Relaxed surfaces of Sr2CeO4 (Pbam)

Miller indices refer to the conventional cell with roughly a = 6.1 Å, b = 10.3 Å, c = 3.6 Å. A slab's termination, or an adsorbate's site, needn't be the most stable one. Unless it was free, the lattice is the bulk crystal's, which may come from another functional.

A (201) slab (10 Ce, 40 O and 20 Sr atoms), relaxed in r2SCAN+rVV10:
70
Lattice="9.4507 0 0 0 10.2688 0 0 0 26.635" pbc="T T F"
Sr 5.118 2.009 7.912
Sr 0.392 3.126 7.912
O 7.586 2.107 8.019
O 2.861 3.028 8.019
O 0.788 0.478 8.667
O 5.513 4.656 8.667
Ce 8.121 0.111 8.796
Ce 3.396 5.023 8.796
O 1.159 5.417 8.783
O 5.884 9.986 8.783
O 3.817 7.053 9.326
O 8.543 8.351 9.326
Sr 6.372 7.029 9.403
Sr 1.647 8.374 9.403
Sr 2.242 1.762 10.17
Sr 6.967 3.373 10.17
O 4.762 2.027 10.323
O 0.037 3.107 10.323
O 7.589 0.47 10.951
O 2.864 4.664 10.951
Ce 0.578 5.144 10.962
Ce 5.304 10.259 10.962
O 7.753 5.618 11.081
O 3.027 9.785 11.081
O 1.141 7.167 11.583
O 5.866 8.237 11.583
Sr 3.665 6.986 11.836
Sr 8.391 8.417 11.836
Sr 8.925 1.857 12.49
Sr 4.2 3.277 12.49
O 2.003 1.997 12.664
O 6.729 3.138 12.664
O 4.83 0.445 13.184
O 0.104 4.689 13.184
Ce 2.56 0 13.318
Ce 7.285 5.134 13.318
O 5.015 5.58 13.451
O 0.29 9.823 13.451
O 7.841 7.131 13.971
O 3.116 8.272 13.971
Sr 0.919 6.992 14.145
Sr 5.645 8.411 14.145
Sr 6.179 1.852 14.799
Sr 1.454 3.283 14.799
O 8.704 2.032 15.052
O 3.978 3.102 15.052
O 2.092 0.484 15.554
O 6.817 4.651 15.554
Ce 9.266 0.009 15.673
Ce 4.541 5.125 15.673
O 2.255 5.604 15.684
O 6.98 9.799 15.684
O 5.083 7.161 16.312
O 0.357 8.242 16.312
Sr 7.602 6.896 16.465
Sr 2.877 8.507 16.465
Sr 3.472 1.895 17.232
Sr 8.198 3.239 17.232
O 6.027 1.918 17.309
O 1.302 3.216 17.309
Ce 1.723 5.246 17.839
Ce 6.448 10.158 17.839
O 8.686 0.283 17.852
O 3.96 4.851 17.852
O 9.057 5.613 17.968
O 4.331 9.79 17.968
O 2.259 7.241 18.616
O 6.984 8.162 18.616
Sr 4.727 7.143 18.723
Sr 0.001 8.26 18.723

A (241) slab (12 Ce, 48 O and 24 Sr atoms), relaxed in r2SCAN+rVV10:
84
Lattice="9.4507 0 0 1.5751 13.8666 0 0 0 25.9009" pbc="T T F"
O 8.713 4.988 7.952
Sr 1.577 4.972 8.179
O 10.851 13.25 8.446
O 5.802 6.563 8.603
O 5.334 11.133 8.584
Sr 3.047 11.559 8.596
Ce 8.866 13.662 8.729
Ce 8.066 6.796 8.751
Sr 3.728 2.233 8.932
O 1.351 2.693 8.89
O 10.203 7.207 9.031
O 5.186 0.198 9.074
Sr 5.13 8.79 9.334
O 5.816 3.314 9.612
Sr 8.378 3.393 9.726
O 7.527 8.701 9.667
O 8.481 11.963 9.967
O 3.074 4.924 10.099
O 2.715 9.679 10.079
Sr 9.615 9.735 10.211
Ce 6.099 12.144 10.259
Sr 0.906 0.815 10.419
O 7.839 0.951 10.384
Ce 5.321 5.293 10.36
O 7.594 5.66 10.67
O 3.814 12.496 10.699
Sr 2.224 7.23 10.965
O 3.181 1.749 11.227
O 4.729 7.247 11.289
Sr 5.681 1.743 11.525
O 5.586 10.346 11.646
O 9.703 3.275 11.907
Ce 2.528 3.7 12.044
Sr 6.935 8.251 12.038
Ce 3.324 10.621 12.039
O 9.486 8.051 12.062
O 6.679 13.177 12.094
Sr 9.243 12.986 12.245
O 4.757 4.139 12.348
O 10.528 10.851 12.469
Sr 8.928 5.645 12.761
O 0.377 0.206 12.949
O 1.986 5.61 12.952
Sr 2.886 0.171 13.14
O 2.861 8.832 13.432
O 7.057 1.677 13.553
Sr 4.146 6.696 13.656
O 6.71 6.505 13.806
O 3.902 11.631 13.839
Ce 9.285 2.116 13.857
Ce 10.064 9.061 13.862
Sr 6.453 11.432 13.863
O 2.11 2.541 13.994
O 7.803 9.336 14.255
Sr 6.132 4.073 14.375
O 8.659 12.436 14.612
O 8.632 4.067 14.674
Sr 1.714 12.452 14.936
O 4.22 0.156 15.231
O 9.574 7.186 15.202
Ce 6.492 0.523 15.541
O 3.975 4.865 15.517
Sr 1.457 5.001 15.482
Ce 7.289 7.538 15.641
Sr 3.773 9.947 15.69
O 8.739 0.892 15.802
O 1.223 10.004 15.821
O 4.907 7.719 15.934
Sr 3.435 2.423 16.174
O 5.861 10.981 16.234
O 5.997 2.502 16.288
Sr 8.259 10.892 16.567
O 6.627 5.618 16.827
O 3.186 12.476 16.87
O 1.011 3.122 17.01
Sr 8.086 3.583 16.969
Ce 5.322 12.886 17.149
Ce 4.523 6.021 17.172
Sr 10.342 8.123 17.305
O 8.054 8.549 17.317
O 7.587 13.119 17.298
O 2.537 6.432 17.455
Sr 0.786 0.844 17.722
O 3.101 0.828 17.949

A (311) slab (12 Ce, 48 O and 24 Sr atoms), relaxed in r2SCAN+rVV10:
84
Lattice="10.8845 0 0 -3.59 11.8976 0 0 0 26.5072" pbc="T T F"
O 2.315 1.034 7.916
Sr -1.566 10.592 7.982
O -0.984 8.299 8.569
O 6.864 9.159 8.593
Ce 4.153 1.379 8.936
O 4.33 3.612 8.886
Sr 4.493 7.886 8.909
Sr 0.501 6.384 8.971
Ce 8.041 7.303 9.168
O 0.778 11.074 9.2
O 8.948 5.397 9.384
Sr 0.622 1.73 9.537
O 6.105 6.36 9.477
O 1.072 4.144 9.641
Sr 6.672 3.963 9.894
O 6.013 1.533 10.021
O 2.739 6.67 10.129
O -2.261 11.218 10.239
O 9.304 0.332 10.255
Ce 3.065 4.326 10.512
Sr 2.992 11.136 10.503
Ce 6.697 10.265 10.612
O 4.725 9.223 10.85
Sr -0.384 9.544 10.758
O 3.117 2.011 10.858
O 7.765 8.234 11.182
O -0.062 7.077 11.282
Sr -0.682 4.569 11.372
O 4.929 4.466 11.725
Sr 5.66 6.889 11.862
O 0.096 2.237 11.976
O 8.044 3.327 12.007
O 1.72 9.54 12.191
Ce 9.064 1.272 12.328
Ce 1.86 7.217 12.302
Sr 1.934 0.533 12.432
Sr 5.335 2.034 12.361
O 2.036 4.962 12.574
O 7.149 0.265 12.71
O 6.425 11.075 12.732
O -1.221 10.007 13.107
Sr -1.743 7.515 13.157
O 3.729 7.327 13.401
Sr 4.251 9.819 13.35
O -1.051 5.172 13.797
O 6.967 6.26 13.776
O 4.062 0.475 13.933
Sr 0.763 3.403 14.147
Sr 4.164 4.904 14.076
Ce 7.919 4.165 14.179
Ce 0.648 10.118 14.205
O 0.788 7.795 14.316
O 8.938 2.11 14.501
O 6.002 3.2 14.531
Sr -3.152 10.445 14.645
O 1.169 0.971 14.783
Sr 6.78 0.868 15.135
O 2.569 10.258 15.225
O 5.627 9.1 15.325
O 2.981 3.426 15.649
Sr 2.892 7.791 15.75
O -2.217 8.112 15.658
Ce 6.696 7.069 15.895
Ce 3.032 1.111 15.995
Sr -0.484 6.199 16.005
O 7.679 5.105 16.252
O 4.769 6.117 16.268
O -0.231 10.665 16.378
O 0.085 3.904 16.486
Sr 10.31 1.474 16.613
O 5.026 1.293 16.866
Sr 5.476 3.707 16.97
O 7.287 10.974 17.031
O 8.035 0.04 17.123
O 1.73 6.26 17.307
Ce 5.352 10.031 17.339
Sr 2.007 10.95 17.536
O 1.768 1.825 17.621
Ce 1.944 4.058 17.571
Sr -1.985 9.448 17.599
O 6.529 8.175 17.914
O 3.492 9.036 17.938
Sr 4.074 6.742 18.525
O 3.783 4.403 18.591

A (131) slab (10 Ce, 40 O and 20 Sr atoms), relaxed in r2SCAN+rVV10:
70
Lattice="7.088 0 0 -1.5752 13.8666 0 0 0 27.5513" pbc="T T F"
O 1.046 3.323 8.029
Sr 3.996 7.33 7.961
Sr -0.278 5.31 8.132
O 1.653 6.829 8.233
O 4.475 5.113 8.658
O 3.044 9.284 8.999
Ce 1.469 1.773 9.203
Ce 1.042 8.627 9.332
O 6.005 7.722 9.369
O 4.427 12.315 9.954
Sr 2.374 5.278 10.083
O 6.742 1.644 10.283
Sr 4.976 3.331 10.274
O 0.248 10.36 10.266
O 2.013 0.012 10.424
Sr 2.082 12.005 10.413
O -0.088 4.794 10.531
Sr 4.867 9.963 10.483
O 2.539 2.868 10.71
O 1.204 7.436 11.22
Ce 5.314 13.456 11.413
Ce 6.167 6.572 11.482
O 4.079 5.65 11.816
O 2.772 10.247 12.105
Sr 0.443 3.216 12.414
Sr 3.064 1.157 12.521
O 5.429 8.336 12.461
O 3.219 13.282 12.458
O 5.082 2.709 12.747
Sr 0.327 9.903 12.75
O 5.656 11.648 12.817
Sr 2.991 7.84 12.891
O 0.613 0.779 13.099
O 6.431 5.4 13.472
Ce 4.332 4.473 13.776
Ce 3.544 11.407 13.776
O 2.232 3.547 14.079
O 0.962 8.167 14.452
Sr 5.672 1.107 14.66
O 1.432 11.165 14.734
O 3.581 6.238 14.804
Sr -0.327 12.911 14.801
Sr 5.599 7.79 15.03
O 3.234 0.611 15.09
Sr 1.132 5.731 15.137
O 3.869 9.532 15.094
O 4.316 12.566 15.446
O 4.585 3.296 15.735
Ce 2.496 2.375 16.069
Ce 1.774 9.357 16.138
O 0.371 1.511 16.332
O 6.125 6.079 16.842
O 1.663 4.153 17.02
O -0.438 8.935 17.127
Sr 5.006 10.809 17.138
Sr 2.221 12.851 17.069
Sr 3.687 5.616 17.278
O 1.921 7.303 17.269
O -0.248 12.453 17.285
Sr 6.289 3.668 17.468
O 2.661 10.498 17.598
Ce 0.533 0.319 18.219
O 2.659 1.224 18.182
Ce 0.106 7.173 18.349
O 4.044 13.53 18.553
O 4.188 3.834 18.893
O -0.078 2.118 19.319
Sr 1.853 3.636 19.419
O 0.529 5.624 19.523
Sr 4.667 1.617 19.59

A (321) slab (14 Ce, 56 O and 28 Sr atoms), relaxed in r2SCAN+rVV10 with the first 34 atoms held:
98
Lattice="12.4274 0 0 -6.1389 10.8629 0 0 0 27.3753" pbc="T T F"
O 5.632 0.9 11.592
Sr 2.804 4.973 11.577
O 2.316 7.945 11.686
Ce 4.567 8.263 12.133
O 4.135 10.405 12.061
O 4.999 6.12 12.205
O 6.818 8.58 12.58
Sr 0.041 0.689 12.689
O 9.64 4.762 12.673
O 3.813 3.068 12.814
Sr 7.446 6.052 12.886
Ce 6.064 2.542 12.97
O 8.315 2.017 13.126
Sr -1.456 9.895 13.054
O 2.488 0.322 13.267
Sr -0.34 4.395 13.252
O -0.828 7.367 13.361
O 0.99 9.827 13.736
Ce 1.422 7.685 13.807
O 1.854 5.542 13.879
O 6.496 4.184 14.348
O 3.673 8.002 14.254
Sr 9.324 0.111 14.363
O 0.669 2.49 14.489
Ce 2.92 1.964 14.645
Sr 4.301 5.475 14.561
Sr -4.601 9.317 14.729
O 5.171 1.439 14.801
Sr 8.943 3.817 14.926
O 5.632 10.607 14.942
O 8.455 6.789 15.035
O -2.154 9.249 15.41
Ce -1.722 7.107 15.482
O -1.29 4.964 15.554
O 1.196 4.935 7.954
Ce 3.174 4.238 8.138
Sr 1.746 0.635 8.159
O -0.267 1.918 8.335
O 5.232 3.901 8.332
Sr -3.119 6.307 8.312
O -3.694 9.014 8.391
O 4.107 0.739 8.741
O -1.153 7.34 8.909
Ce -1.493 9.481 8.988
Sr 6.309 1.891 9.32
O 0.567 9.675 9.323
O 3.469 5.866 9.37
Sr 1.299 7.166 9.418
Ce -0.099 3.7 9.477
O -2.252 4.465 9.567
Sr 10.929 0.348 9.747
O 2.25 3.112 9.755
Sr 5.859 5.687 9.923
O 8.706 1.462 9.973
O 5.548 8.485 10.073
O 1.024 0.12 10.383
O 8.131 6.665 10.378
Ce -4.724 8.835 10.479
O 0.384 5.296 10.951
O -2.461 9.152 10.973
Sr 3.201 1.288 11.073
O 6.919 3.685 11.14
Ce 9.183 3.156 11.214
Sr -1.789 6.581 11.245
O -1.006 2.528 11.32
Sr 1.675 10.454 11.384
O 0.555 7.357 15.904
O 3.348 3.62 16.009
Sr 0.099 10.482 16.149
Sr 1.133 4.91 16.159
O 10.031 1.975 16.251
Ce -0.16 1.332 16.418
Sr 4.62 8.784 16.373
Sr 5.788 3.227 16.509
O 2.14 0.916 16.626
O 5.281 6.244 16.652
O 2.49 10.036 16.669
Ce 7.562 6.538 17.159
O 7.189 8.706 17.236
O 7.989 4.424 17.252
O 0.232 3.081 17.627
O -2.686 6.893 17.552
O 7.092 1.58 17.696
Sr -2.765 9.496 17.747
Sr -1.95 4.221 17.901
O 11.263 0.041 18.012
Ce 9.099 0.887 17.991
Sr 1.386 8.073 18.08
Sr 2.584 2.899 18.207
O -0.522 9.428 18.179
O 2.28 5.542 18.275
Ce 4.344 5.923 18.654
O 4.802 3.781 18.824
O 3.902 8.061 18.766
O 6.469 6.476 19.221
O 9.349 2.547 19.302
Sr 5.959 9.032 19.273
Sr 7.185 3.513 19.353
